Relaxed structures from a DFT study of SF4 adsorbed on α-cristobalite SiO2(101) with 2.4 OSiMe3 and 2.4 OH per nm²

They can include metastable forms and reference structures, such as a clean host or a free molecule. Learned potentials proposed many of the starting structures, and made any amorphous part.

A slab (C12F4H48O64SSi36), relaxed in r2SCAN+rVV10 with the first 40 atoms held:
165
Lattice="12.8567 0 0 -2.0524 12.6918 0 0 0 33" pbc="T T F"
H 7.08 2.814 5
H 3.353 5.987 5
H -0.375 9.16 5
H 8.755 12.333 5
H 1.73 0.184 5.474
H 10.859 3.357 5.474
H 7.132 6.53 5.474
H 3.405 9.703 5.474
O 5.86 1.102 6.332
O 2.133 4.275 6.332
O 11.262 7.448 6.332
O 7.535 10.621 6.332
Si 6.589 2.542 6.355
Si 2.862 5.715 6.355
Si -0.866 8.888 6.355
Si 8.264 12.061 6.355
Si 2.254 0.294 6.843
O 9.267 0.518 6.773
Si 11.383 3.467 6.843
O 5.539 3.691 6.773
Si 7.656 6.64 6.843
O 1.812 6.864 6.773
Si 3.929 9.813 6.843
O 10.941 10.037 6.773
O 0 2.816 6.898
O 9.129 5.989 6.898
O 5.402 9.162 6.898
O 1.675 12.335 6.898
Si 5.232 0.017 7.345
O 2.383 1.84 7.29
Si 1.505 3.19 7.345
O 11.512 5.013 7.29
Si 10.634 6.363 7.345
O 7.785 8.186 7.29
Si 6.907 9.536 7.345
O 4.058 11.358 7.29
O 7.806 2.577 7.414
O 4.078 5.75 7.414
O 0.351 8.923 7.414
O 9.48 12.096 7.414
Si 9.105 1.725 7.831
Si 5.376 4.891 7.842
Si 1.649 8.065 7.844
O 10.412 2.672 7.865
O 6.681 5.843 7.865
O 2.955 9.018 7.866
Si 10.776 11.235 7.852
O -0.772 12.185 7.866
O 5.267 0.632 8.84
O 1.566 3.807 8.841
O 10.687 6.996 8.835
O 6.897 10.154 8.849
O 8.89 1.132 9.307
O 5.17 4.276 9.317
O 1.454 7.469 9.331
O 10.561 10.644 9.341
O 0.541 1.846 10.232
O 9.598 5.054 10.175
O 2.137 11.386 10.239
Si 4.848 0.172 10.328
Si 1.156 3.338 10.33
Si 10.254 6.528 10.32
O 5.88 8.214 10.26
Si 6.497 9.707 10.355
O 11.119 0.6 10.638
Si 9.617 1.171 10.742
O 7.377 3.736 10.696
O -0.124 10.095 10.731
Si 5.87 4.307 10.771
O 3.627 6.922 10.761
Si 2.122 7.495 10.8
Si -1.634 10.664 10.817
O 3.737 1.178 10.93
O 0.03 4.332 10.92
O 9.156 7.543 10.927
O 5.41 10.709 11.018
Si 8.867 4.065 11.23
O 6.124 0.22 11.306
Si 12.584 0.89 11.259
O 9.691 2.679 11.336
O 2.424 3.399 11.328
O 5.941 5.819 11.341
O 11.526 6.523 11.311
Si 5.125 7.22 11.292
O 7.799 9.756 11.303
Si 1.366 10.4 11.264
O 2.16 9.003 11.395
O -1.554 12.171 11.407
O 8.752 0.232 11.708
O 5.014 3.368 11.76
O 1.256 6.551 11.773
O 10.361 9.731 11.81
Si 3.657 2.498 11.865
Si -0.083 5.649 11.854
Si 9.004 8.85 11.875
Si 5.333 12.078 11.879
O 12.522 1.551 12.737
O 8.887 4.722 12.714
O 5.179 7.897 12.749
H 12.184 2.448 12.823
O 1.364 11.035 12.768
H 8.35 5.507 12.862
H 1.071 11.943 12.907
H 7.695 2.294 13.21
H 4.407 7.989 13.324
O 3.436 2.031 13.388
O -0.28 5.177 13.378
O 8.703 8.38 13.375
O 5.171 11.879 13.475
H -0.266 8.129 13.608
H 3.07 5.113 13.789
H 10.87 7.813 13.811
H 6.152 1.967 13.989
H 6.603 6.233 14.021
H 8.046 12.06 14.033
H 10.128 1.117 14.15
C 7.233 1.961 14.139
H 4.728 4.625 14.177
H 6.056 9.659 14.182
C -1.021 7.748 14.303
C 3.695 4.612 14.535
F 3.155 8.384 14.467
C 9.715 0.215 14.605
Si 7.842 0.266 14.613
H 0.725 3.235 14.6
Si 3.164 2.847 14.822
Si -0.581 6.011 14.796
Si 7.94 8.165 14.831
H 7.48 2.704 14.903
C 7.221 6.447 14.895
S 2.739 10.044 14.851
H 10.072 4.919 14.984
H 7.983 5.672 15.001
H 1.079 1.586 15.105
F 1.313 9.495 15.135
C 6.634 9.455 15.081
C 1.366 2.631 15.242
H -1.037 8.42 15.161
H 1.737 6.639 15.387
H 7.095 10.386 15.414
F 2.227 11.514 15.4
H 3.654 5.204 15.451
H 10.117 0.144 15.619
C 10.941 5.024 15.635
H 11.323 4.018 15.836
H 6.565 6.368 15.767
C 0.921 6.117 15.886
H 5.948 9.126 15.866
H 5.244 2.202 16.042
H 9.684 9.336 16.142
C 4.17 2.089 16.187
H 1.283 5.149 16.227
C 9.163 8.379 16.219
H 3.949 1.026 16.301
H 1.166 2.901 16.282
H 9.908 7.587 16.267
F 3.375 9.778 16.255
C 5.163 12.512 16.307
H 4.082 12.599 16.397
H 10.624 5.45 16.589
H 5.458 11.51 16.618
H 0.65 6.702 16.77
H 7.66 0.526 17.016
H 3.909 2.582 17.128
H 8.614 8.378 17.166

A slab (C12F4H48O64SSi36), relaxed in r2SCAN+rVV10 with the first 40 atoms held:
165
Lattice="12.8567 0 0 -2.0524 12.6918 0 0 0 33" pbc="T T F"
H 7.08 2.814 5
H 3.353 5.987 5
H -0.375 9.16 5
H 8.755 12.333 5
H 1.73 0.184 5.474
H 10.859 3.357 5.474
H 7.132 6.53 5.474
H 3.405 9.703 5.474
O 5.86 1.102 6.332
O 2.133 4.275 6.332
O 11.262 7.448 6.332
O 7.535 10.621 6.332
Si 6.589 2.542 6.355
Si 2.862 5.715 6.355
Si -0.866 8.888 6.355
Si 8.264 12.061 6.355
Si 2.254 0.294 6.843
O 9.267 0.518 6.773
Si 11.383 3.467 6.843
O 5.539 3.691 6.773
Si 7.656 6.64 6.843
O 1.812 6.864 6.773
Si 3.929 9.813 6.843
O 10.941 10.037 6.773
O 0 2.816 6.898
O 9.129 5.989 6.898
O 5.402 9.162 6.898
O 1.675 12.335 6.898
Si 5.232 0.017 7.345
O 2.383 1.84 7.29
Si 1.505 3.19 7.345
O 11.512 5.013 7.29
Si 10.634 6.363 7.345
O 7.785 8.186 7.29
Si 6.907 9.536 7.345
O 4.058 11.358 7.29
O 7.806 2.577 7.414
O 4.078 5.75 7.414
O 0.351 8.923 7.414
O 9.48 12.096 7.414
Si 9.104 1.725 7.83
Si 5.375 4.89 7.845
Si 1.649 8.065 7.844
O 10.412 2.671 7.865
O 6.681 5.843 7.866
O 2.955 9.018 7.867
Si 10.776 11.235 7.853
O -0.772 12.186 7.866
O 5.274 0.633 8.836
O 1.564 3.808 8.841
O 10.691 6.994 8.836
O 6.908 10.146 8.852
O 8.874 1.137 9.305
O 5.165 4.281 9.324
O 1.445 7.471 9.329
O 10.566 10.646 9.343
O 0.528 1.859 10.236
O 9.552 5.074 10.167
Si 4.848 0.2 10.329
Si 1.137 3.352 10.329
Si 10.228 6.538 10.315
O 5.846 8.243 10.283
O 2.135 11.414 10.272
Si 6.487 9.726 10.361
O 11.107 0.609 10.608
Si 9.612 1.19 10.734
O 7.349 3.734 10.727
Si 5.848 4.324 10.787
O 3.604 6.915 10.772
Si 2.102 7.502 10.804
O -0.125 10.119 10.758
Si -1.639 10.676 10.824
O 3.735 1.226 10.889
O 0.005 4.353 10.899
O 9.134 7.571 10.894
O 5.411 10.759 10.987
Si 8.847 4.075 11.229
O 6.124 0.267 11.307
Si 12.561 0.899 11.251
O 9.695 2.703 11.315
O 2.39 3.419 11.345
O 5.931 5.842 11.341
O 11.481 6.524 11.332
Si 5.097 7.234 11.303
O 7.776 9.764 11.332
Si 1.369 10.416 11.288
O 2.155 9.012 11.389
O -1.574 12.184 11.412
O 8.755 0.271 11.723
O 4.973 3.413 11.788
O 1.216 6.572 11.772
O 10.351 9.741 11.812
Si 3.631 2.515 11.861
Si -0.113 5.657 11.851
Si 8.995 8.856 11.873
Si 5.334 12.116 11.869
O 12.464 1.557 12.728
O 8.879 4.727 12.716
H 12.114 2.45 12.809
O 5.121 7.906 12.768
O 1.38 11.021 12.805
H 8.331 5.502 12.875
H 1.081 11.924 12.96
H 4.327 7.928 13.319
O 3.4 1.985 13.361
H 7.632 2.33 13.354
O -0.3 5.167 13.372
O 8.73 8.35 13.37
O 5.171 11.887 13.451
H -0.156 8.082 13.688
H 10.966 7.903 13.903
H 6.038 1.94 13.992
H 3.193 5.016 14.03
H 6.573 6.238 14.006
H 6.118 9.695 14.147
C 7.104 1.942 14.227
H 9.991 1.168 14.259
F 2.813 8.032 14.257
H 7.996 12.107 14.255
C -0.929 7.739 14.384
H 4.796 4.41 14.471
H 0.695 3.183 14.587
F 3.408 10.181 14.605
Si 7.727 0.238 14.66
C 9.598 0.276 14.752
C 3.743 4.421 14.766
Si -0.609 5.953 14.812
Si 7.949 8.145 14.82
Si 3.11 2.67 14.856
H 9.985 4.966 14.912
C 7.195 6.44 14.881
H 0.963 1.492 14.993
H 7.275 2.651 15.043
H 7.933 5.645 14.994
S 2.088 9.458 14.957
C 6.658 9.45 15.059
C 1.292 2.512 15.205
H -0.89 8.381 15.268
H 7.115 10.36 15.447
H 1.745 6.333 15.501
C 10.847 5.002 15.578
H 11.181 3.971 15.733
H 3.67 4.932 15.728
H 6.532 6.383 15.75
F 1.579 10.82 15.74
H 9.949 0.287 15.787
H 5.927 9.108 15.798
C 0.851 5.918 15.964
H 3.785 0.639 16.089
H 5.1 1.82 16.095
H 9.698 9.293 16.141
C 4.019 1.704 16.155
H 9.915 7.542 16.249
C 9.174 8.337 16.21
H 3.856 12.253 16.21
H 1.075 2.722 16.255
H 1.085 4.919 16.326
F 2.483 8.858 16.349
C 4.94 12.339 16.265
H 10.537 5.395 16.548
H 5.342 11.37 16.562
H 0.608 6.535 16.835
H 7.228 0.362 17.058
H 3.702 2.045 17.145
H 8.626 8.331 17.158

A slab (C12F4H48O64SSi36), relaxed in r2SCAN+rVV10 with the first 40 atoms held:
165
Lattice="12.8567 0 0 -2.0524 12.6918 0 0 0 33" pbc="T T F"
H 7.08 2.814 5
H 3.353 5.987 5
H -0.375 9.16 5
H 8.755 12.333 5
H 1.73 0.184 5.474
H 10.859 3.357 5.474
H 7.132 6.53 5.474
H 3.405 9.703 5.474
O 5.86 1.102 6.332
O 2.133 4.275 6.332
O 11.262 7.448 6.332
O 7.535 10.621 6.332
Si 6.589 2.542 6.355
Si 2.862 5.715 6.355
Si -0.866 8.888 6.355
Si 8.264 12.061 6.355
Si 2.254 0.294 6.843
O 9.267 0.518 6.773
Si 11.383 3.467 6.843
O 5.539 3.691 6.773
Si 7.656 6.64 6.843
O 1.812 6.864 6.773
Si 3.929 9.813 6.843
O 10.941 10.037 6.773
O 0 2.816 6.898
O 9.129 5.989 6.898
O 5.402 9.162 6.898
O 1.675 12.335 6.898
Si 5.232 0.017 7.345
O 2.383 1.84 7.29
Si 1.505 3.19 7.345
O 11.512 5.013 7.29
Si 10.634 6.363 7.345
O 7.785 8.186 7.29
Si 6.907 9.536 7.345
O 4.058 11.358 7.29
O 7.806 2.577 7.414
O 4.078 5.75 7.414
O 0.351 8.923 7.414
O 9.48 12.096 7.414
Si 9.105 1.724 7.832
Si 5.376 4.891 7.846
Si 1.649 8.067 7.842
O 10.411 2.672 7.865
O 6.68 5.845 7.866
O 2.956 9.017 7.866
Si 10.775 11.235 7.851
O -0.772 12.185 7.866
O 5.284 0.631 8.838
O 1.552 3.804 8.844
O 10.686 7.002 8.829
O 6.901 10.137 8.858
O 8.89 1.125 9.306
O 5.178 4.28 9.326
O 1.442 7.483 9.331
O 10.553 10.645 9.338
O 0.492 1.873 10.249
O 9.563 5.081 10.177
O 2.119 11.4 10.229
Si 4.834 0.185 10.321
Si 1.127 3.356 10.337
Si 10.229 6.55 10.309
O 5.84 8.246 10.32
Si 6.487 9.725 10.371
O 11.098 0.577 10.666
Si 9.607 1.182 10.746
O 7.364 3.739 10.744
O 3.611 6.936 10.749
O -0.134 10.087 10.722
Si 5.857 4.313 10.792
Si 2.111 7.517 10.798
Si -1.64 10.669 10.812
O 3.714 1.207 10.873
O 0.011 4.369 10.922
O 9.132 7.583 10.884
O 5.406 10.753 11.001
Si 8.867 4.074 11.239
O 6.084 0.235 11.333
Si 12.565 0.888 11.272
O 9.712 2.699 11.304
O 2.391 3.409 11.34
O 11.496 6.558 11.306
Si 5.096 7.217 11.327
O 7.775 9.772 11.342
Si 1.351 10.416 11.257
O 5.926 5.827 11.357
O 2.159 9.026 11.399
O -1.545 12.18 11.391
O 8.713 0.291 11.73
Si 3.629 2.497 11.848
O 4.982 3.38 11.773
Si -0.109 5.691 11.847
O 1.232 6.59 11.774
O 10.348 9.751 11.811
Si 8.997 8.86 11.874
Si 5.312 12.107 11.888
O 8.928 4.704 12.732
O 1.318 11.084 12.747
O 12.509 1.525 12.761
O 5.098 7.748 12.85
H 0.999 11.989 12.845
H 12.161 2.416 12.868
H 8.386 5.475 12.925
H 4.467 8.4 13.176
O 3.401 1.965 13.347
O -0.315 5.257 13.381
O 8.739 8.34 13.365
H -0.181 8.29 13.54
O 5.165 11.851 13.469
H 7.958 2.332 13.614
H 10.983 7.948 13.875
H 3.655 4.982 14.04
H 10.189 0.825 14.138
H 6.307 1.917 14.073
H 6.657 6.15 14.099
H 8.021 11.766 14.106
H 6.23 9.724 14.158
C -0.871 7.9 14.296
C 7.351 1.864 14.391
H 0.863 3.429 14.499
F 3.367 9.199 14.472
H 5.125 4.154 14.555
C 7.694 12.658 14.646
Si 7.878 0.098 14.694
C 4.071 4.312 14.797
Si -0.369 6.175 14.775
Si 8.005 8.105 14.835
Si 3.199 2.666 14.85
C 7.341 6.366 14.925
H 2.047 6.73 14.88
H 8.115 5.599 14.971
F 2.696 11.27 15.036
H 0.934 1.766 15.08
H -0.842 8.58 15.15
C 6.644 9.336 15.087
S 1.925 9.925 15.056
C 1.376 2.759 15.19
H 7.46 2.474 15.293
H 10.309 5.221 15.438
C 1.312 6.296 15.563
H 5.82 8.885 15.645
H 7.019 10.179 15.668
H 8.122 12.612 15.651
H 4.025 4.832 15.756
H 6.75 6.273 15.841
F 0.649 10.735 15.757
H 1.697 5.335 15.899
C 11.302 5.276 15.888
H 5.051 1.473 15.972
H 11.655 4.25 16.031
H 3.532 0.58 16.146
C 3.979 1.575 16.132
H 9.724 9.357 16.097
H 1.186 3.102 16.21
H 10.029 7.621 16.23
C 9.248 8.378 16.193
C 5.173 12.2 16.34
H 1.247 6.947 16.441
H 5.128 11.113 16.401
F 2.349 9.437 16.485
H 4.179 12.586 16.561
H 11.213 5.737 16.874
H 3.833 2.017 17.122
H 5.844 12.552 17.129
H 8.721 8.361 17.152

A slab (C12F4H48O64SSi36), relaxed in r2SCAN+rVV10 with the first 40 atoms held:
165
Lattice="12.8567 0 0 -2.0524 12.6918 0 0 0 33" pbc="T T F"
H 7.08 2.814 5
H 3.353 5.987 5
H -0.375 9.16 5
H 8.755 12.333 5
H 1.73 0.184 5.474
H 10.859 3.357 5.474
H 7.132 6.53 5.474
H 3.405 9.703 5.474
O 5.86 1.102 6.332
O 2.133 4.275 6.332
O 11.262 7.448 6.332
O 7.535 10.621 6.332
Si 6.589 2.542 6.355
Si 2.862 5.715 6.355
Si -0.866 8.888 6.355
Si 8.264 12.061 6.355
Si 2.254 0.294 6.843
O 9.267 0.518 6.773
Si 11.383 3.467 6.843
O 5.539 3.691 6.773
Si 7.656 6.64 6.843
O 1.812 6.864 6.773
Si 3.929 9.813 6.843
O 10.941 10.037 6.773
O 0 2.816 6.898
O 9.129 5.989 6.898
O 5.402 9.162 6.898
O 1.675 12.335 6.898
Si 5.232 0.017 7.345
O 2.383 1.84 7.29
Si 1.505 3.19 7.345
O 11.512 5.013 7.29
Si 10.634 6.363 7.345
O 7.785 8.186 7.29
Si 6.907 9.536 7.345
O 4.058 11.358 7.29
O 7.806 2.577 7.414
O 4.078 5.75 7.414
O 0.351 8.923 7.414
O 9.48 12.096 7.414
Si 9.103 1.722 7.833
Si 5.377 4.892 7.846
Si 1.648 8.068 7.841
O 10.411 2.67 7.866
O 6.681 5.845 7.866
O 2.957 9.015 7.865
Si 10.778 11.235 7.855
O -0.774 12.191 7.865
O 5.277 0.636 8.834
O 10.679 7.002 8.827
O 6.934 10.152 8.847
O 1.525 3.795 8.852
O 8.873 1.123 9.307
O 5.186 4.297 9.334
O 1.431 7.483 9.326
O 10.587 10.643 9.347
O 9.605 5.072 10.213
O 2.106 11.421 10.248
Si 4.829 0.199 10.32
O 0.481 1.895 10.323
Si 10.243 6.557 10.315
O 5.852 8.239 10.257
Si 6.498 9.718 10.342
Si 1.119 3.379 10.362
O 11.088 0.57 10.637
Si 9.596 1.165 10.745
O 7.376 3.772 10.745
O 3.622 6.928 10.69
Si 5.867 4.336 10.8
Si 2.129 7.53 10.778
O -0.117 10.1 10.801
Si -1.628 10.668 10.835
O 3.728 1.241 10.87
O 9.126 7.572 10.885
O 5.394 10.738 10.941
O 0.019 4.398 10.968
O 6.104 0.251 11.305
Si 12.534 0.879 11.296
O 9.694 2.675 11.321
O 2.405 3.443 11.337
Si 8.881 4.07 11.259
O 11.519 6.607 11.296
Si 5.096 7.234 11.277
O 7.757 9.755 11.347
Si 1.384 10.427 11.31
O 5.919 5.848 11.381
O 2.213 9.039 11.364
O -1.565 12.182 11.415
O 8.721 0.255 11.738
Si 3.64 2.527 11.844
O 4.995 3.405 11.783
O 1.262 6.615 11.774
O 10.334 9.746 11.809
Si 5.308 12.081 11.843
Si -0.095 5.744 11.865
Si 8.989 8.85 11.875
O 12.394 1.479 12.8
O 8.936 4.675 12.762
O 5.051 7.839 12.782
O 1.431 11.049 12.807
H 12.042 2.37 12.893
H 8.468 5.496 12.942
H 4.646 8.702 12.915
H 1.024 11.908 12.963
O 3.411 2.003 13.346
O -0.319 5.373 13.412
O 8.723 8.321 13.361
O 5.122 11.725 13.4
H 7.579 2.172 13.569
H -0.034 8.446 13.572
H 11.112 8.144 13.877
H 5.907 1.762 13.952
H 3.793 4.993 14.15
H 6.713 6.097 14.196
H 6.421 9.905 14.237
H 9.834 0.557 14.267
C 6.93 1.732 14.33
C -0.748 8.064 14.307
H 0.939 3.656 14.382
H 5.198 4.071 14.686
H 2.156 6.754 14.73
Si 5.421 12.688 14.731
H 0.869 1.953 14.777
Si 3.179 2.687 14.849
Si -0.279 6.33 14.785
Si 8.022 8.097 14.849
C 4.146 4.276 14.896
H 8.213 5.586 15.013
C 7.424 6.339 14.993
C 9.307 0.062 15.086
C 1.346 2.897 15.052
C 6.568 9.234 15.083
H 6.99 2.376 15.212
H -0.704 8.735 15.168
H 5.647 8.664 15.214
H 7.691 11.765 15.23
F 10.874 11.637 15.386
C 1.442 6.415 15.486
H 10.411 5.431 15.573
H 4.088 4.763 15.872
H 1.795 5.468 15.889
H 6.873 6.248 15.933
H 3.421 11.801 15.856
H 3.405 0.486 15.953
H 9.464 0.651 15.996
C 11.426 5.48 15.973
H 9.707 9.474 16.012
H 6.716 9.845 15.975
C 3.786 1.494 16.136
H 1.067 3.15 16.077
H 11.763 4.453 16.134
C 4.468 11.933 16.136
H 4.872 1.443 16.173
H 10.099 7.765 16.19
C 9.28 8.481 16.162
S 12.337 0.24 16.264
H 1.456 7.149 16.298
H 4.866 10.953 16.396
H 11.388 5.973 16.947
F 0.877 0.313 16.97
H 4.502 12.56 17.029
H 3.431 1.802 17.123
H 8.791 8.47 17.141
F 9.579 11.894 17.2
F 11.822 1.433 17.32

A slab (C12F4H48O64SSi36), relaxed in r2SCAN+rVV10 with the first 40 atoms held:
165
Lattice="12.8567 0 0 -2.0524 12.6918 0 0 0 33" pbc="T T F"
H 7.08 2.814 5
H 3.353 5.987 5
H -0.375 9.16 5
H 8.755 12.333 5
H 1.73 0.184 5.474
H 10.859 3.357 5.474
H 7.132 6.53 5.474
H 3.405 9.703 5.474
O 5.86 1.102 6.332
O 2.133 4.275 6.332
O 11.262 7.448 6.332
O 7.535 10.621 6.332
Si 6.589 2.542 6.355
Si 2.862 5.715 6.355
Si -0.866 8.888 6.355
Si 8.264 12.061 6.355
Si 2.254 0.294 6.843
O 9.267 0.518 6.773
Si 11.383 3.467 6.843
O 5.539 3.691 6.773
Si 7.656 6.64 6.843
O 1.812 6.864 6.773
Si 3.929 9.813 6.843
O 10.941 10.037 6.773
O 0 2.816 6.898
O 9.129 5.989 6.898
O 5.402 9.162 6.898
O 1.675 12.335 6.898
Si 5.232 0.017 7.345
O 2.383 1.84 7.29
Si 1.505 3.19 7.345
O 11.512 5.013 7.29
Si 10.634 6.363 7.345
O 7.785 8.186 7.29
Si 6.907 9.536 7.345
O 4.058 11.358 7.29
O 7.806 2.577 7.414
O 4.078 5.75 7.414
O 0.351 8.923 7.414
O 9.48 12.096 7.414
Si 9.104 1.723 7.838
Si 5.376 4.892 7.847
Si 1.648 8.069 7.839
O 10.411 2.671 7.866
O 6.682 5.844 7.866
O 2.957 9.015 7.866
Si 10.777 11.235 7.855
O -0.774 12.189 7.866
O 5.289 0.624 8.841
O 10.697 6.984 8.834
O 6.926 10.165 8.836
O 1.525 3.799 8.851
O 8.88 1.141 9.321
O 5.17 4.304 9.335
O 1.417 7.492 9.324
O 10.581 10.645 9.348
O 9.554 5.094 10.239
O 5.824 8.256 10.246
O 2.057 11.439 10.244
Si 4.805 0.206 10.322
O 0.433 1.915 10.3
Si 10.224 6.564 10.316
Si 6.462 9.739 10.32
Si 1.089 3.391 10.355
O 11.054 0.597 10.717
O 3.594 6.941 10.699
Si 9.559 1.191 10.781
O 3.709 1.271 10.837
O 7.335 3.777 10.766
Si 5.83 4.353 10.81
Si 2.103 7.547 10.782
O 9.114 7.622 10.821
O -0.146 10.099 10.832
Si -1.647 10.689 10.841
O -0.007 4.426 10.942
O 5.353 10.765 10.891
Si 12.525 0.909 11.315
Si 8.83 4.096 11.293
O 11.467 6.601 11.341
Si 5.069 7.256 11.275
O 7.724 9.798 11.321
Si 1.36 10.443 11.319
O 6.044 0.235 11.356
O 9.641 2.701 11.367
O 2.358 3.441 11.354
O 5.892 5.87 11.379
O 2.193 9.057 11.366
O -1.575 12.206 11.402
O 8.662 0.277 11.75
Si 3.605 2.533 11.842
O 4.947 3.433 11.794
O 1.219 6.645 11.771
Si 8.954 8.884 11.819
O 10.294 9.784 11.821
Si -0.12 5.747 11.873
Si 5.272 12.069 11.85
O 12.47 1.509 12.82
O 8.855 4.725 12.79
O 5.026 7.879 12.772
O 1.417 11.073 12.813
H 8.511 5.616 12.909
H 4.608 8.737 12.898
H 1.102 11.973 12.947
H 12.116 2.394 12.952
O 3.39 1.97 13.332
O 8.623 8.286 13.275
O -0.298 5.352 13.422
O 5.133 11.626 13.39
H -0.245 8.473 13.596
H 7.746 2.063 13.738
H 10.981 7.922 13.95
H 6.041 1.673 13.971
H 3.934 4.91 14.237
H 9.917 0.126 14.295
C 7.032 1.599 14.423
H 0.984 3.613 14.445
H 2.212 6.984 14.407
C -0.866 7.983 14.352
H 6.247 9.737 14.585
H 5.304 3.909 14.715
Si -0.15 6.323 14.785
Si 5.457 12.521 14.769
Si 3.218 2.609 14.863
C 4.264 4.15 14.949
Si 8.246 8.313 14.864
H 0.861 1.978 15.091
H 5.829 8.116 15.136
C 1.416 2.916 15.164
H 7.752 5.951 15.218
C 1.632 6.583 15.242
H -0.882 8.633 15.229
C 6.556 8.922 15.239
C 7.28 12.478 15.154
H 7.033 2.193 15.341
H 9.495 6.218 15.257
H 7.644 11.491 15.442
F 9.285 9.363 15.507
H 2.114 5.671 15.589
C 8.536 6.634 15.558
H 11.03 4.781 15.782
H 3.405 11.634 15.811
H 3.324 0.368 15.899
H 4.237 4.597 15.946
H 9.544 0.471 15.981
H 4.87 1.199 16.079
C 3.791 1.338 16.09
H 1.672 7.312 16.057
C 4.445 11.743 16.121
H 1.264 3.321 16.167
C 11.82 5.431 16.162
H 6.542 9.272 16.274
H 4.823 10.75 16.365
H 8.497 6.658 16.65
H -0.339 4.807 16.723
H 11.025 10.691 16.752
H 11.375 6.136 16.866
H 4.464 12.341 17.035
H 3.505 1.646 17.099
F -0.622 8.69 17.821
C 10.679 10.554 17.774
H 9.714 11.021 17.93
S 10.528 8.792 18.015
F 8.862 8.957 18.378
H -1.416 10.896 18.472
F 10.775 8.658 19.576

A slab (C12F4H48O64SSi36), relaxed in r2SCAN+rVV10 with the first 40 atoms held:
165
Lattice="12.8567 0 0 -2.0524 12.6918 0 0 0 33" pbc="T T F"
H 7.08 2.814 5
H 3.353 5.987 5
H -0.375 9.16 5
H 8.755 12.333 5
H 1.73 0.184 5.474
H 10.859 3.357 5.474
H 7.132 6.53 5.474
H 3.405 9.703 5.474
O 5.86 1.102 6.332
O 2.133 4.275 6.332
O 11.262 7.448 6.332
O 7.535 10.621 6.332
Si 6.589 2.542 6.355
Si 2.862 5.715 6.355
Si -0.866 8.888 6.355
Si 8.264 12.061 6.355
Si 2.254 0.294 6.843
O 9.267 0.518 6.773
Si 11.383 3.467 6.843
O 5.539 3.691 6.773
Si 7.656 6.64 6.843
O 1.812 6.864 6.773
Si 3.929 9.813 6.843
O 10.941 10.037 6.773
O 0 2.816 6.898
O 9.129 5.989 6.898
O 5.402 9.162 6.898
O 1.675 12.335 6.898
Si 5.232 0.017 7.345
O 2.383 1.84 7.29
Si 1.505 3.19 7.345
O 11.512 5.013 7.29
Si 10.634 6.363 7.345
O 7.785 8.186 7.29
Si 6.907 9.536 7.345
O 4.058 11.358 7.29
O 7.806 2.577 7.414
O 4.078 5.75 7.414
O 0.351 8.923 7.414
O 9.48 12.096 7.414
Si 9.104 1.723 7.833
Si 5.377 4.892 7.848
Si 1.648 8.067 7.844
O 10.411 2.671 7.866
O 6.682 5.845 7.865
O 2.956 9.016 7.866
Si 10.778 11.235 7.852
O -0.774 12.189 7.865
O 5.254 0.632 8.839
O 1.548 3.803 8.843
O 10.674 7.001 8.826
O 6.928 10.151 8.851
O 8.877 1.127 9.309
O 5.188 4.3 9.337
O 1.438 7.481 9.332
O 10.586 10.637 9.34
O 9.622 5.049 10.21
Si 4.856 0.185 10.338
O 0.53 1.858 10.272
Si 1.145 3.349 10.34
Si 10.248 6.536 10.31
O 5.877 8.221 10.254
O 2.161 11.393 10.283
Si 6.521 9.701 10.351
O 11.116 0.591 10.606
Si 9.616 1.159 10.739
O 7.38 3.775 10.745
O 3.633 6.928 10.699
Si 5.865 4.326 10.805
Si 2.132 7.505 10.789
O -0.095 10.106 10.763
Si -1.61 10.66 10.818
O 3.751 1.193 10.945
O 0.02 4.353 10.925
O 9.138 7.544 10.899
O 5.419 10.696 11.001
O 6.165 0.247 11.276
Si 12.565 0.877 11.268
O 9.69 2.663 11.336
O 2.423 3.421 11.32
Si 8.883 4.062 11.264
O 11.542 6.587 11.271
Si 5.11 7.231 11.281
O 7.794 9.733 11.341
Si 1.394 10.409 11.319
O 5.912 5.834 11.401
O 2.189 9.002 11.406
O -1.556 12.168 11.407
O 8.775 0.213 11.724
O 5.005 3.381 11.78
Si -0.091 5.692 11.822
O 1.273 6.556 11.769
O 10.377 9.717 11.794
Si 3.644 2.514 11.877
Si 9.026 8.832 11.877
Si 5.344 12.073 11.859
O 12.451 1.498 12.76
O 8.943 4.682 12.761
O 5.071 7.864 12.776
O 1.402 11.018 12.825
H 12.037 2.36 12.869
H 4.836 8.793 12.864
H 8.408 5.456 12.963
H 1.059 11.907 12.963
O 3.387 2.053 13.393
H 7.577 2.199 13.415
O -0.363 5.278 13.355
O 8.796 8.323 13.375
O 5.14 11.778 13.425
H 0.038 8.293 13.587
H 5.923 1.848 13.917
H 3.349 5.119 13.88
H 11.18 8.084 13.926
H 9.888 0.576 14.204
C 6.965 1.82 14.238
H 6.717 6.194 14.152
H 6.591 10.027 14.19
C -0.677 7.941 14.336
H 0.751 3.407 14.396
H 4.905 4.5 14.452
H 2.97 7.869 14.516
Si 7.516 0.106 14.719
C 3.838 4.555 14.681
Si -0.357 6.171 14.738
Si 3.115 2.847 14.845
Si 8.066 8.14 14.857
H 1.814 9.192 14.923
C 7.392 6.408 14.987
C 6.667 9.347 15.038
C 9.345 0.185 15.068
H 7.085 2.521 15.069
H 8.149 5.625 15.052
H 5.729 8.804 15.139
H 0.89 1.848 15.21
C 1.29 2.863 15.17
H -0.576 8.57 15.222
C 2.753 8.712 15.171
H 3.585 9.415 15.153
F 1.143 6.08 15.313
H 7.732 11.917 15.335
H 3.721 5.128 15.602
H 10.352 5.359 15.589
H 9.52 0.872 15.901
C 11.383 5.346 15.947
H 6.778 6.348 15.891
H 6.798 9.947 15.94
H 3.453 11.99 15.902
H 5.016 1.867 16.132
H 1.096 3.351 16.128
H 11.679 4.302 16.066
H 9.758 9.471 16.072
H 3.573 0.853 16.232
C 3.931 1.885 16.209
H 10.135 7.754 16.215
C 9.321 8.476 16.187
C 4.509 12.107 16.155
H 4.893 11.131 16.453
F 4.343 7.613 16.652
S 2.683 8.05 16.828
H 11.416 5.826 16.927
H 6.619 0.072 17.027
F 1.096 8.662 17.03
H 3.673 2.34 17.169
H 8.819 8.447 17.158
F 3.184 9.284 17.693
